Relaxed structures from a DFT study of these cases:
- MoCl5 adsorbed on a full inhibitor layer of butyl(dimethylamino)dimethylsilane (bound by SiMe2(nBu)(NMe2) → SiC8H20N* + ½ H2; 2.0 per nm²) on bare W(110)
- MoCl5 adsorbed on a full inhibitor layer of butyl(dimethylamino)dimethylsilane (bound by SiMe2(nBu)(NMe2) → SiC8H20N* + ½ H2; 2.0 per nm²), less one molecule per cell, on bare W(110)
- the reaction MoCl5 → MoCl4* + Cl* at a full inhibitor layer of butyl(dimethylamino)dimethylsilane (bound by SiMe2(nBu)(NMe2) → SiC8H20N* + ½ H2; 2.0 per nm²), less one molecule per cell, on bare W(110)

They can include metastable forms and reference structures, such as a clean host or a free molecule. Learned potentials proposed many of the starting structures, and made any amorphous part.

A slab (C24Cl5H60MoN3Si3W84, net moment 2 μB), relaxed in r2SCAN+rVV10 with the first 42 atoms held:
180
Lattice="12.9382 0 0 -5.9863 11.47 0 0 0 27.5" pbc="T T F"
W 3.862 0.273 6
W 11.586 0.819 6
W 6.373 1.365 6
W 1.159 1.912 6
W 8.883 2.458 6
W 3.669 3.004 6
W -1.545 3.55 6
W 6.179 4.096 6
W 0.965 4.643 6
W 8.69 5.189 6
W 3.476 5.735 6
W -1.738 6.281 6
W 5.986 6.827 6
W 0.772 7.374 6
W 8.497 7.92 6
W 3.283 8.466 6
W -1.931 9.012 6
W 5.793 9.558 6
W 0.579 10.104 6
W -4.635 10.651 6
W 3.09 11.197 6
W 0 0 8.235
W 7.724 0.546 8.235
W 2.51 1.092 8.235
W 10.235 1.639 8.235
W 5.021 2.185 8.235
W -0.193 2.731 8.235
W 7.531 3.277 8.235
W 2.317 3.823 8.235
W 10.042 4.37 8.235
W 4.828 4.916 8.235
W -0.386 5.462 8.235
W 7.338 6.008 8.235
W 2.124 6.554 8.235
W -3.09 7.101 8.235
W 4.635 7.647 8.235
W -0.579 8.193 8.235
W 7.145 8.739 8.235
W 1.931 9.285 8.235
W -3.283 9.832 8.235
W 4.441 10.378 8.235
W -0.772 10.924 8.235
W 3.85 0.262 10.469
W 11.586 0.824 10.48
W 6.371 1.359 10.457
W 1.152 1.904 10.475
W 8.882 2.464 10.46
W 3.675 3.016 10.47
W -1.559 3.55 10.477
W 6.184 4.093 10.456
W 0.966 4.652 10.479
W 8.703 5.203 10.473
W 3.476 5.738 10.482
W -1.718 6.292 10.487
W 5.987 6.812 10.475
W 0.772 7.369 10.467
W 8.497 7.928 10.485
W 3.279 8.458 10.479
W -1.938 9.003 10.481
W 5.799 9.558 10.484
W 0.57 10.086 10.475
W -4.639 10.648 10.459
W 3.099 11.213 10.469
W 7.705 0.543 12.615
W 2.534 1.082 12.594
W 5.021 2.156 12.617
W -0.169 2.736 12.634
W 7.54 3.277 12.557
W 2.328 3.83 12.644
W 10.041 4.405 12.637
W -0.364 5.467 12.622
W 7.331 6.001 12.632
W 7.113 8.737 12.63
W 1.933 9.32 12.588
W 4.445 10.402 12.648
W -0.8 10.918 12.613
W 12.911 0.022 12.686
W 10.184 1.648 12.716
W 4.864 4.855 12.7
W 2.19 6.536 12.697
W -3.128 7.117 12.674
W 4.639 7.667 12.657
W -0.561 8.216 12.75
W -3.272 9.817 12.693
C -0.006 1.241 14.563
C 3.333 7.022 14.608
C -3.462 8.61 14.603
H -0.13 2.374 14.661
H 4.436 7.317 14.669
H -3.275 7.486 14.715
H 2.037 3.446 14.812
H 4.593 9.971 14.847
N 10.121 1.769 15.042
H 9.525 3.803 15.032
N 4.97 4.686 15.013
H 7.06 4.979 15.028
H 0.933 1.117 15.109
H 6.007 2.849 15.095
N -0.572 8.365 15.112
H -4.439 8.686 15.106
H 4.744 0.034 15.154
H 8.569 0.318 15.189
H 4.236 2.692 15.165
H 0.406 6.502 15.217
H 2.907 7.827 15.212
H 8.045 2.015 15.32
H -1.668 3.558 15.321
H 1.505 8.705 15.259
H 0.535 10.172 15.299
H 6.127 6.455 15.352
H 2.763 1.008 15.492
C 10.278 3.161 15.527
C 5.086 3.292 15.499
C 6.168 5.382 15.538
H -1.352 6.409 15.472
C 8.826 1.301 15.599
Si 3.464 5.472 15.647
C 0.579 9.14 15.636
Si 11.498 0.754 15.665
C 2.122 4.166 15.657
C -0.455 6.994 15.684
H 1.13 4.595 15.802
Si -2.081 9.18 15.756
C 4.914 10.454 15.798
H 6.036 8.6 15.943
C -1.75 11.014 16.001
C 2.953 0.325 16.335
H 6.96 9.991 16.439
H 3.999 10.464 16.404
H -3.912 11.134 16.37
H 2.33 3.52 16.518
C 5.954 9.551 16.486
H 10.099 3.217 16.604
H 5.154 3.263 16.594
H 6.289 5.203 16.611
H 8.863 1.247 16.695
H 0.608 9.103 16.733
H -0.307 7.024 16.767
H -1.05 11.073 16.843
Cl 8.905 5.824 16.851
C 11.95 1.282 17.397
H -0.654 2.322 17.441
C 3.687 5.919 17.452
H 2.264 7.547 17.478
C -2.308 8.59 17.514
C 2.994 1.129 17.635
H 3.865 1.792 17.626
H 4.563 6.561 17.594
H -2.305 7.51 17.629
H -0.163 0.654 17.748
H 2.109 1.773 17.671
H 1.549 5.992 17.856
H -3.255 8.958 17.913
C 5.593 9.277 17.944
H 3.901 5.01 18.029
C 2.441 6.609 18.022
H 4.626 8.76 17.963
H 11.134 1.181 18.115
H 6.852 7.52 18.145
H -1.514 8.995 18.148
H 5.434 10.227 18.464
Cl -1.413 4.926 18.564
C 6.645 8.455 18.668
H 7.586 9.008 18.745
C 3.02 0.28 18.898
Mo 9.134 4.908 18.939
H -2.08 11.115 18.945
H -3.843 11.1 18.953
Cl 6.756 4.796 19.136
Cl 9.209 2.666 19.329
C 2.532 6.922 19.511
H 1.221 8.648 19.491
H 3.445 7.495 19.705
H 6.333 8.196 19.68
H 3.022 0.911 19.787
H 0.394 7.117 19.817
C 1.31 7.684 20.004
H 2.639 5.984 20.065
Cl 9.332 6.359 20.64
H 1.366 7.887 21.074

A slab (C24Cl5H60MoN3Si3W84, net moment 0.7 μB), relaxed in r2SCAN+rVV10 with the first 42 atoms held:
180
Lattice="12.9382 0 0 -5.9863 11.47 0 0 0 27.5" pbc="T T F"
W 3.862 0.273 6
W 11.586 0.819 6
W 6.373 1.365 6
W 1.159 1.912 6
W 8.883 2.458 6
W 3.669 3.004 6
W -1.545 3.55 6
W 6.179 4.096 6
W 0.965 4.643 6
W 8.69 5.189 6
W 3.476 5.735 6
W -1.738 6.281 6
W 5.986 6.827 6
W 0.772 7.374 6
W 8.497 7.92 6
W 3.283 8.466 6
W -1.931 9.012 6
W 5.793 9.558 6
W 0.579 10.104 6
W -4.635 10.651 6
W 3.09 11.197 6
W 0 0 8.235
W 7.724 0.546 8.235
W 2.51 1.092 8.235
W 10.235 1.639 8.235
W 5.021 2.185 8.235
W -0.193 2.731 8.235
W 7.531 3.277 8.235
W 2.317 3.823 8.235
W 10.042 4.37 8.235
W 4.828 4.916 8.235
W -0.386 5.462 8.235
W 7.338 6.008 8.235
W 2.124 6.554 8.235
W -3.09 7.101 8.235
W 4.635 7.647 8.235
W -0.579 8.193 8.235
W 7.145 8.739 8.235
W 1.931 9.285 8.235
W -3.283 9.832 8.235
W 4.441 10.378 8.235
W -0.772 10.924 8.235
W 3.866 0.274 10.467
W 11.589 0.83 10.467
W 6.388 1.375 10.485
W 1.154 1.908 10.488
W 8.892 2.441 10.455
W 3.658 3.01 10.477
W -1.543 3.56 10.468
W 6.158 4.082 10.466
W 0.954 4.627 10.487
W 8.699 5.185 10.457
W 3.472 5.736 10.478
W -1.716 6.286 10.465
W 5.973 6.8 10.472
W 0.776 7.384 10.474
W 8.491 7.923 10.454
W 3.29 8.455 10.483
W -1.925 9.015 10.483
W 5.793 9.544 10.476
W 0.582 10.102 10.494
W -4.631 10.659 10.468
W 3.088 11.184 10.461
W 10.253 1.618 12.571
W 5.006 2.189 12.646
W 7.586 3.288 12.639
W 2.285 3.807 12.637
W 10.016 4.426 12.639
W -0.412 5.481 12.61
W 7.29 6.026 12.568
W 2.106 6.518 12.616
W -3.138 7.098 12.601
W 7.156 8.716 12.626
W 1.952 9.243 12.64
W 4.498 10.39 12.618
W -0.832 10.892 12.63
W 6.973 11.422 12.633
W 7.755 0.543 12.729
W 2.437 1.062 12.705
W -0.243 2.755 12.733
W 4.612 7.656 12.716
W -3.253 9.793 12.657
W 4.822 4.915 12.779
W -0.572 8.232 12.783
H -3.784 7.365 14.441
C -3.741 8.533 14.429
C 3.813 9.036 14.396
C 1.36 0.384 14.613
H 2.696 9.18 14.598
H 4.197 10.119 14.574
Cl 4.58 0.898 14.747
H -5.637 11.331 14.672
Mo 6.423 2.592 14.838
H 2.214 4.014 14.885
Cl 8.52 4.005 14.932
H 8.185 8.674 14.866
H 10.401 1.984 14.986
N -0.486 2.498 15.135
Cl 5.24 4.778 15.148
H 0.314 6.429 15.111
H -4.004 11.085 15.082
Cl 7.81 0.608 15.188
H 11.484 0.593 15.24
N -0.878 8.155 15.196
H -1.423 6.136 15.256
H -1.691 4.188 15.429
H 6.473 9.29 15.381
C 11.312 1.634 15.504
H 2.231 6.833 15.472
H 1.134 8.645 15.492
H 0.065 10.037 15.513
H 3.359 2.877 15.643
H 0.056 4.478 15.578
C -0.606 6.764 15.598
Si 1.1 1.856 15.728
C 2.335 3.238 15.671
C -0.749 3.785 15.8
C 0.164 9.002 15.823
Si -2.531 8.593 15.868
Si 4.36 8.611 16.201
H 6.667 7.79 16.269
C 6.211 8.786 16.324
H 9.56 6.291 16.424
C 2.528 6.652 16.515
H 11.087 1.715 16.575
H 2.248 3.801 16.601
H -1.52 10.726 16.649
H 2.413 5.586 16.702
H -0.492 6.658 16.686
N 3.901 7.033 16.7
H -0.832 3.654 16.887
H 0.125 8.935 16.918
H -3.225 10.733 16.919
C -3.159 7.208 16.977
C -2.341 10.095 16.985
H 3.819 10.932 17.011
H 1.823 7.18 17.178
H 2.434 9.876 17.182
Cl 6.215 2.655 17.304
H -5.117 9.824 17.306
C 3.522 9.912 17.27
H 8.831 7.554 17.401
C 6.76 9.612 17.485
H 6.264 10.589 17.489
C 0.951 1.399 17.569
H 1.275 0.36 17.651
H 4.401 5.303 17.769
H -2.51 6.955 17.815
H -0.106 1.37 17.86
C 4.511 6.39 17.85
H 5.58 6.598 17.887
H 0.19 11.265 18.017
H 0.957 4.187 18.121
H 2.758 2.403 18.265
H 3.767 9.752 18.323
H -1.437 8.861 18.547
C -2.118 9.717 18.461
C 1.732 2.222 18.608
H 4.063 6.709 18.805
H 7.235 8.091 18.938
C 6.634 9.005 18.878
H -3.066 9.377 18.888
H 3.927 0.325 19.042
C 1.085 3.546 19
H 5.602 8.694 19.061
C -0.039 11.044 19.062
C -1.536 10.865 19.288
H 0.073 3.351 19.375
H 0.503 10.139 19.352
H 1.832 1.622 19.521
H 6.341 0.409 19.641
H 2.907 4.496 19.683
H -4.852 10.339 19.797
C 1.898 4.292 20.049
C 7.064 9.987 19.961
H 6.415 10.866 19.964
H 1.437 5.245 20.316
H -1.721 10.671 20.35
H 1.995 3.699 20.962
H 7.023 9.536 20.954

A slab (C24Cl5H60MoN3Si3W84, net moment 0.8 μB), relaxed in r2SCAN+rVV10 with the first 42 atoms held:
180
Lattice="12.9382 0 0 -5.9863 11.47 0 0 0 27.5" pbc="T T F"
W 3.862 0.273 6
W 11.586 0.819 6
W 6.373 1.365 6
W 1.159 1.912 6
W 8.883 2.458 6
W 3.669 3.004 6
W -1.545 3.55 6
W 6.179 4.096 6
W 0.965 4.643 6
W 8.69 5.189 6
W 3.476 5.735 6
W -1.738 6.281 6
W 5.986 6.827 6
W 0.772 7.374 6
W 8.497 7.92 6
W 3.283 8.466 6
W -1.931 9.012 6
W 5.793 9.558 6
W 0.579 10.104 6
W -4.635 10.651 6
W 3.09 11.197 6
W 0 0 8.235
W 7.724 0.546 8.235
W 2.51 1.092 8.235
W 10.235 1.639 8.235
W 5.021 2.185 8.235
W -0.193 2.731 8.235
W 7.531 3.277 8.235
W 2.317 3.823 8.235
W 10.042 4.37 8.235
W 4.828 4.916 8.235
W -0.386 5.462 8.235
W 7.338 6.008 8.235
W 2.124 6.554 8.235
W -3.09 7.101 8.235
W 4.635 7.647 8.235
W -0.579 8.193 8.235
W 7.145 8.739 8.235
W 1.931 9.285 8.235
W -3.283 9.832 8.235
W 4.441 10.378 8.235
W -0.772 10.924 8.235
W 3.87 0.282 10.455
W 11.588 0.828 10.473
W 6.389 1.379 10.48
W 1.151 1.906 10.484
W 8.89 2.44 10.462
W 3.657 3.007 10.477
W -1.545 3.557 10.472
W 6.158 4.084 10.468
W 0.956 4.628 10.48
W 8.7 5.189 10.465
W 3.474 5.744 10.478
W -1.724 6.287 10.472
W 5.976 6.799 10.481
W 0.776 7.384 10.474
W 8.492 7.915 10.461
W 3.291 8.455 10.485
W -1.921 9.004 10.465
W 5.793 9.542 10.479
W 0.579 10.105 10.492
W -4.638 10.664 10.458
W 3.09 11.185 10.465
W -3.246 9.842 12.547
W 10.256 1.614 12.585
W 5.005 2.191 12.641
W 7.576 3.284 12.645
W 2.276 3.817 12.604
W 10.019 4.432 12.625
W -0.424 5.486 12.605
W 7.303 6.029 12.578
W 2.093 6.511 12.627
W 1.955 9.242 12.639
W 4.498 10.381 12.631
W -0.82 10.907 12.604
W -5.956 11.418 12.635
W 7.745 0.538 12.732
W -0.225 2.769 12.735
W -3.125 7.121 12.667
W 4.607 7.652 12.722
W 7.165 8.701 12.651
W 2.437 1.07 12.753
W 4.812 4.914 12.79
W -0.578 8.222 12.789
C -3.749 8.536 14.363
C 3.753 9.021 14.393
H -3.409 9.624 14.501
C 1.307 0.398 14.632
H 2.621 9.146 14.578
H 4.141 10.107 14.557
H -5.66 11.27 14.653
Cl 4.406 1.009 14.797
H 10.34 2.228 14.792
H 8.161 8.519 14.805
Mo 6.378 2.529 14.861
Cl 8.393 3.97 14.95
H 11.299 0.744 15.116
N -0.524 2.555 15.099
Cl 7.781 0.564 15.181
H 2.575 3.536 15.244
Cl 5.147 4.65 15.181
H -0.569 6.155 15.234
N -0.849 8.223 15.195
H -4.044 11.143 15.154
H -1.558 4.356 15.32
C 11.182 1.794 15.375
H 0.916 7.111 15.397
H 0.198 4.466 15.543
H 0.89 9.369 15.452
H -0.589 10.319 15.476
C -0.683 3.865 15.744
H 3.018 6.017 15.68
C -0.13 7.035 15.688
H 6.121 7.179 15.742
Si 0.924 1.749 15.837
H -2.805 5.63 15.841
Si -2.59 8.096 15.781
H 6.461 8.894 15.834
C -0.143 9.384 15.793
C 2.233 3.025 16.152
Si 4.159 8.635 16.26
H 10.865 1.888 16.42
C 5.944 8.071 16.353
C -2.973 6.447 16.532
H 3.119 2.582 16.615
C 2.835 6.235 16.736
H 4.833 10.951 16.74
H -0.824 3.765 16.831
H 1.863 3.784 16.838
H 8.899 6.432 16.776
H -0.189 6.947 16.782
H -2.375 10.333 16.834
H -0.143 9.333 16.887
H 1.821 5.895 16.974
N 2.942 7.654 16.999
H 3.134 10.755 17.149
C -2.796 9.371 17.15
C 4.108 10.265 17.178
Cl 6.185 2.502 17.338
H 3.529 5.627 17.331
H -3.866 9.559 17.297
H -5.982 11.467 17.276
C 0.403 0.996 17.491
H -2.415 6.26 17.452
H 7.627 7.893 17.696
H 6.294 5.746 17.754
C 6.532 7.885 17.757
H -0.433 1.548 17.94
H 2.502 0.711 18.029
H 4.389 10.131 18.226
C 2.372 7.99 18.295
H -1.275 8.289 18.292
C 6.105 6.587 18.43
H 1.346 7.609 18.354
H 6.275 8.736 18.401
H 2.332 9.066 18.449
C 1.54 0.893 18.524
C -2.149 8.927 18.479
H 5.023 6.601 18.596
H 1.704 3.027 18.792
H -1.071 10.763 18.783
H -2.852 8.289 19.026
H 2.931 7.541 19.131
H 1.373 0.021 19.165
C 1.668 2.126 19.412
C -1.7 10.081 19.368
H 7.906 6.305 19.598
H 3.814 2.028 19.699
C 6.824 6.354 19.75
H -2.572 10.664 19.67
H 0.762 2.214 20.023
H 6.514 5.415 20.21
C 2.903 2.082 20.302
H -0.041 9.056 20.316
H 6.626 7.162 20.459
C -0.941 9.608 20.599
H 2.972 2.97 20.933
H 2.884 1.21 20.96
H -1.555 8.943 21.211
H -0.632 10.447 21.224

A slab (C24H60N3Si3W84), relaxed in r2SCAN+rVV10 with the first 42 atoms held:
174
Lattice="12.9382 0 0 -5.9863 11.47 0 0 0 30" pbc="T T F"
W 3.862 0.273 6
W 11.586 0.819 6
W 6.373 1.365 6
W 1.159 1.912 6
W 8.883 2.458 6
W 3.669 3.004 6
W -1.545 3.55 6
W 6.179 4.096 6
W 0.965 4.643 6
W 8.69 5.189 6
W 3.476 5.735 6
W -1.738 6.281 6
W 5.986 6.827 6
W 0.772 7.374 6
W 8.497 7.92 6
W 3.283 8.466 6
W -1.931 9.012 6
W 5.793 9.558 6
W 0.579 10.104 6
W -4.635 10.651 6
W 3.09 11.197 6
W 0 0 8.235
W 7.724 0.546 8.235
W 2.51 1.092 8.235
W 10.235 1.639 8.235
W 5.021 2.185 8.235
W -0.193 2.731 8.235
W 7.531 3.277 8.235
W 2.317 3.823 8.235
W 10.042 4.37 8.235
W 4.828 4.916 8.235
W -0.386 5.462 8.235
W 7.338 6.008 8.235
W 2.124 6.554 8.235
W -3.09 7.101 8.235
W 4.635 7.647 8.235
W -0.579 8.193 8.235
W 7.145 8.739 8.235
W 1.931 9.285 8.235
W -3.283 9.832 8.235
W 4.441 10.378 8.235
W -0.772 10.924 8.235
W 3.874 0.285 10.456
W 11.584 0.834 10.475
W 6.379 1.367 10.47
W 1.157 1.908 10.488
W 8.883 2.455 10.472
W 3.663 2.992 10.48
W -1.547 3.551 10.469
W 6.173 4.09 10.474
W 0.956 4.627 10.472
W 8.692 5.187 10.471
W 3.479 5.747 10.479
W -1.727 6.287 10.468
W 5.989 6.815 10.466
W 0.777 7.378 10.477
W 8.493 7.915 10.467
W 3.291 8.462 10.487
W -1.922 8.997 10.471
W 5.793 9.547 10.483
W 0.57 10.089 10.473
W -4.634 10.662 10.466
W 3.09 11.19 10.469
W -3.225 9.86 12.545
W 7.723 0.551 12.612
W 10.21 1.629 12.628
W 4.996 2.18 12.642
W 7.504 3.287 12.639
W 2.304 3.804 12.616
W 9.993 4.4 12.603
W 4.809 4.914 12.647
W -0.417 5.475 12.604
W 7.281 5.985 12.631
W 2.097 6.503 12.626
W 4.495 10.413 12.646
W -0.769 10.945 12.609
W -5.954 11.433 12.649
W 2.47 1.087 12.749
W -0.213 2.77 12.74
W -3.138 7.103 12.66
W 4.629 7.66 12.731
W 7.168 8.687 12.651
W 1.949 9.257 12.656
W -0.576 8.2 12.777
C -3.758 8.542 14.349
C 3.78 9.021 14.38
H -3.385 9.611 14.512
C 1.364 0.391 14.637
H 2.644 9.146 14.586
H 4.167 10.111 14.559
H -5.597 11.243 14.648
H 8.149 8.552 14.782
H 10.421 2.557 14.917
N -0.409 2.661 15.119
H 11.223 0.986 15.214
N -0.882 8.336 15.182
H -3.979 11.145 15.165
H -1.228 4.583 15.272
H 0.567 9.861 15.315
H -1.095 10.463 15.265
H 2.777 3.395 15.376
H 0.536 4.508 15.445
C 11.231 2.046 15.474
H 9.866 5.524 15.482
H 4.002 5.943 15.533
H -0.198 6.369 15.462
C -0.399 4.014 15.699
H 1.046 7.608 15.651
Si -2.606 7.974 15.711
C -0.448 9.673 15.667
Si 0.972 1.727 15.841
H 6.335 7.466 15.751
C 0.003 7.358 15.854
H 2.34 5.639 16.022
H 6.539 9.174 16.074
C 2.419 2.824 16.237
Si 4.196 8.617 16.216
C -2.97 6.241 16.296
C 3.31 6.012 16.378
C 6.026 8.27 16.432
H 3.256 2.186 16.542
H 10.999 2.166 16.539
H -0.519 3.983 16.795
H 8.988 6.312 16.783
H -0.465 9.726 16.762
H 4.404 11.004 16.812
H -0.158 7.365 16.939
N 3.198 7.371 16.856
H -2.262 5.868 17.037
H 2.738 10.478 17.017
H 2.205 3.514 17.054
H -2.579 10.077 17.074
H 12.749 0.053 17.201
H 3.664 5.328 17.162
C -2.932 9.053 17.233
C 3.78 10.18 17.167
H -4.022 9.146 17.31
C 0.329 0.983 17.465
H 6.467 5.822 17.535
H -0.442 1.624 17.907
C 6.456 7.945 17.871
H 7.538 8.081 17.968
H 2.368 0.486 18.088
H 1.578 6.844 18.073
C 2.485 7.457 18.113
H 3.953 10.08 18.241
C 6.144 6.52 18.317
H 2.185 8.481 18.332
H 5.065 6.387 18.413
C 1.393 0.707 18.54
H -1.283 8.415 18.493
C -2.375 8.503 18.552
H 6.012 8.655 18.581
H -2.744 7.483 18.71
H 1.733 2.79 18.987
H 3.082 7.085 18.962
H -4.861 11.277 19.102
C 1.551 1.858 19.529
H 7.913 6.245 19.54
C 6.825 6.173 19.633
H -2.368 10.362 19.631
C -2.722 9.338 19.779
H -3.812 9.402 19.868
H 3.636 1.536 20.028
H 6.585 5.159 19.958
H 0.6 1.995 20.057
H 6.52 6.86 20.427
C 2.671 1.627 20.534
H -1.042 8.7 20.992
H 2.508 0.706 21.099
C -2.131 8.761 21.058
H 2.748 2.449 21.248
H -2.507 7.752 21.243
H -2.378 9.373 21.927

A slab (C16Cl5H40MoN2Si2W84, net moment 0.6 μB), relaxed in r2SCAN+rVV10 with the first 42 atoms held:
150
Lattice="12.9382 0 0 -5.9863 11.47 0 0 0 27.5" pbc="T T F"
W 3.862 0.273 6
W 11.586 0.819 6
W 6.373 1.365 6
W 1.159 1.912 6
W 8.883 2.458 6
W 3.669 3.004 6
W -1.545 3.55 6
W 6.179 4.096 6
W 0.965 4.643 6
W 8.69 5.189 6
W 3.476 5.735 6
W -1.738 6.281 6
W 5.986 6.827 6
W 0.772 7.374 6
W 8.497 7.92 6
W 3.283 8.466 6
W -1.931 9.012 6
W 5.793 9.558 6
W 0.579 10.104 6
W -4.635 10.651 6
W 3.09 11.197 6
W 0 0 8.235
W 7.724 0.546 8.235
W 2.51 1.092 8.235
W 10.235 1.639 8.235
W 5.021 2.185 8.235
W -0.193 2.731 8.235
W 7.531 3.277 8.235
W 2.317 3.823 8.235
W 10.042 4.37 8.235
W 4.828 4.916 8.235
W -0.386 5.462 8.235
W 7.338 6.008 8.235
W 2.124 6.554 8.235
W -3.09 7.101 8.235
W 4.635 7.647 8.235
W -0.579 8.193 8.235
W 7.145 8.739 8.235
W 1.931 9.285 8.235
W -3.283 9.832 8.235
W 4.441 10.378 8.235
W -0.772 10.924 8.235
W 3.455 5.736 10.446
W -4.632 10.648 10.449
W 3.865 0.271 10.485
W 11.589 0.823 10.479
W 6.383 1.37 10.466
W 1.165 1.911 10.492
W 8.881 2.458 10.467
W 3.677 3.024 10.472
W -1.56 3.539 10.475
W 6.185 4.079 10.477
W 0.953 4.627 10.468
W 8.696 5.194 10.486
W -1.722 6.287 10.482
W 5.986 6.833 10.461
W 0.767 7.374 10.474
W 8.497 7.916 10.482
W 3.285 8.477 10.462
W -1.931 9 10.481
W 5.797 9.564 10.478
W 0.564 10.093 10.479
W 3.099 11.215 10.48
W 2.118 6.549 12.544
W 7.715 0.557 12.592
W 2.527 1.056 12.575
W -0.164 2.71 12.643
W 10.064 4.391 12.598
W 4.763 4.971 12.61
W -0.377 5.426 12.62
W 7.115 8.731 12.595
W 1.945 9.294 12.609
W 4.451 10.389 12.639
W -0.777 10.895 12.64
W 12.902 0.008 12.698
W 10.198 1.643 12.733
W 5.042 2.191 12.736
W 7.505 3.288 12.663
W 7.368 6.021 12.658
W -3.095 7.13 12.718
W 4.653 7.673 12.669
W -3.272 9.826 12.657
W 2.325 3.805 12.772
W -0.534 8.191 12.752
C 0.094 1.186 14.585
C -3.298 8.412 14.589
H -3.493 9.54 14.645
H -0.036 2.318 14.678
Cl 7.195 4.572 14.836
Cl 4.294 6.354 14.836
Mo 4.707 3.793 14.87
H -0.53 5.795 15.031
H 1.161 6.394 15.044
H 8.71 8.026 15.038
H 4.434 9.974 14.992
H 1.047 1.067 15.122
Cl 4.925 1.349 15.122
N 10.192 1.729 15.098
H 9.649 3.78 15.115
N -0.31 7.921 15.104
H 1.694 8.594 15.102
Cl 2.318 3.653 15.248
H 8.682 0.239 15.264
H 8.097 1.914 15.376
H -1.571 3.482 15.429
C 0.156 6.555 15.442
H 6.402 8.832 15.371
H 0.494 9.869 15.434
C 10.361 3.111 15.617
C 0.747 8.829 15.62
Si 11.583 0.694 15.669
C 8.904 1.234 15.657
C 5 10.398 15.848
Si -1.96 8.23 15.868
H -2.58 5.867 16.322
C 6.103 9.411 16.26
H -1.221 10.533 16.4
H 0.202 6.399 16.526
H -3.692 10.676 16.455
H 7.012 9.93 16.589
H 4.25 10.452 16.649
H 10.149 3.151 16.692
H 0.916 8.673 16.693
H 8.944 1.192 16.754
H 6.982 6.836 16.788
C -2.429 6.764 16.927
C -1.797 9.769 16.929
H 4.734 7.954 17.045
Cl 5.071 4.015 17.267
C 11.991 1.198 17.433
H -3.386 6.99 17.404
C 5.658 8.45 17.356
C -3.126 10.402 17.355
H -0.461 2.173 17.492
H 3.613 0.928 17.662
H -1.712 6.537 17.718
C 6.716 7.408 17.681
H -1.205 9.504 17.814
H 12.684 0.466 17.856
H -3.743 9.671 17.895
H 11.109 1.212 18.079
H 7.621 7.887 18.064
C 3.03 0.186 18.216
H 5.411 9.028 18.255
H 2.044 0.635 18.378
H 6.366 6.692 18.425
H -1.274 11.044 19.455
C -2.302 11.392 19.566
H -2.853 10.635 20.131
H 3.716 0.832 20.166
